Relaxed surfaces of ScN (Fm-3m)

Miller indices refer to the conventional cell with roughly a = 4.5 Å. A slab's termination, or an adsorbate's site, needn't be the most stable one. Unless it was free, the lattice is the bulk crystal's, which may come from another functional.

A (100) slab (7 N and 7 Sc atoms), relaxed in r2SCAN+rVV10:
14
Lattice="3.1744 0 0 0 3.1744 0 0 0 28.368" pbc="T T F"
Sc 0 0 7.508
N 1.587 1.587 7.503
N 0 0 9.686
Sc 1.587 1.587 9.693
Sc 0 0 11.941
N 1.587 1.587 11.942
N 0 0 14.184
Sc 1.587 1.587 14.184
Sc 0 0 16.427
N 1.587 1.587 16.426
N 0 0 18.682
Sc 1.587 1.587 18.675
Sc 0 0 20.86
N 1.587 1.587 20.865
